Relaxed surfaces of Hf3GaN (Cmcm)

Miller indices refer to the conventional cell with roughly a = 3.3 Å, b = 11.3 Å, c = 8.8 Å. A slab's termination, or an adsorbate's site, needn't be the most stable one. Unless it was free, the lattice is the bulk crystal's, which may come from another functional.

A (010) slab (4 Ga, 12 Hf and 4 N atoms), relaxed in r2SCAN:
20
Lattice="3.3378 0 0 0 8.7037 0 0 0 26.3168" pbc="T T F"
Ga 0 6.528 7.51
Hf 1.669 4.808 8.929
Hf 1.669 8.248 8.929
Hf 0 2.176 9.875
N 0 0.004 10.336
N 0 4.348 10.336
Hf 0 6.528 10.912
Hf 1.669 0.402 11.815
Hf 1.669 3.95 11.815
Ga 1.669 6.528 13.143
Ga 0 2.176 13.174
Hf 0 4.754 14.502
Hf 0 8.302 14.502
Hf 1.669 2.176 15.405
N 1.669 4.356 15.981
N 1.669 8.7 15.981
Hf 1.669 6.528 16.442
Hf 0 0.456 17.388
Hf 0 3.896 17.388
Ga 1.669 2.176 18.807

A (010) slab with H added as an adsorbate (8 Ga, 1 H, 24 Hf and 8 N atoms), relaxed in r2SCAN with the first 28 atoms held:
41
Lattice="6.6757 0 0 0 8.7037 0 0 0 26.3168" pbc="T T F"
Ga 0 6.528 6.26
Ga 3.338 6.528 6.26
Hf 1.669 4.808 7.679
Hf 5.007 4.808 7.679
Hf 1.669 8.248 7.679
Hf 5.007 8.248 7.679
Hf 0 2.176 8.625
Hf 3.338 2.176 8.625
N 0 0.004 9.086
N 3.338 0.004 9.086
N 0 4.348 9.086
N 3.338 4.348 9.086
Hf 0 6.528 9.662
Hf 3.338 6.528 9.662
Hf 1.669 0.402 10.565
Hf 5.007 0.402 10.565
Hf 1.669 3.95 10.565
Hf 5.007 3.95 10.565
Ga 0 2.176 11.924
Ga 3.338 2.176 11.924
Ga 1.669 6.528 11.893
Ga 5.007 6.528 11.893
Hf 0 4.754 13.252
Hf 3.338 4.754 13.252
Hf 0 8.302 13.252
Hf 3.338 8.302 13.252
Hf 1.669 2.176 14.155
Hf 5.007 2.176 14.155
N 1.664 4.351 14.74
N 5.011 4.351 14.74
N 1.677 8.697 14.722
N 4.999 8.697 14.722
Hf 1.607 6.523 15.237
Hf 5.069 6.523 15.237
Hf 3.338 0.422 16.134
Hf 0 0.512 16.131
Hf 3.338 3.894 16.133
Hf 0 3.833 16.153
H 0 5.887 16.428
Ga 1.735 2.153 17.569
Ga 4.941 2.153 17.569

A (010) slab with H added as an adsorbate (8 Ga, 1 H, 24 Hf and 8 N atoms), relaxed in r2SCAN with the first 28 atoms held:
41
Lattice="6.6757 0 0 0 8.7037 0 0 0 26.3168" pbc="T T F"
Ga 0 6.528 6.26
Ga 3.338 6.528 6.26
Hf 1.669 4.808 7.679
Hf 5.007 4.808 7.679
Hf 1.669 8.248 7.679
Hf 5.007 8.248 7.679
Hf 0 2.176 8.625
Hf 3.338 2.176 8.625
N 0 0.004 9.086
N 3.338 0.004 9.086
N 0 4.348 9.086
N 3.338 4.348 9.086
Hf 0 6.528 9.662
Hf 3.338 6.528 9.662
Hf 1.669 0.402 10.565
Hf 5.007 0.402 10.565
Hf 1.669 3.95 10.565
Hf 5.007 3.95 10.565
Ga 0 2.176 11.924
Ga 3.338 2.176 11.924
Ga 1.669 6.528 11.893
Ga 5.007 6.528 11.893
Hf 0 4.754 13.252
Hf 3.338 4.754 13.252
Hf 0 8.302 13.252
Hf 3.338 8.302 13.252
Hf 1.669 2.176 14.155
Hf 5.007 2.176 14.155
N 5.007 4.347 14.73
N 1.669 4.367 14.719
N 1.669 8.697 14.727
N 5.007 8.699 14.719
Hf 1.669 6.532 15.211
Hf 5.007 6.514 15.19
Hf 3.343 0.471 16.129
Hf 6.67 0.471 16.129
Hf 0.028 3.882 16.126
Hf 3.31 3.882 16.126
H 5.007 0.464 17.433
Ga 1.669 2.178 17.572
Ga 5.007 2.332 17.576
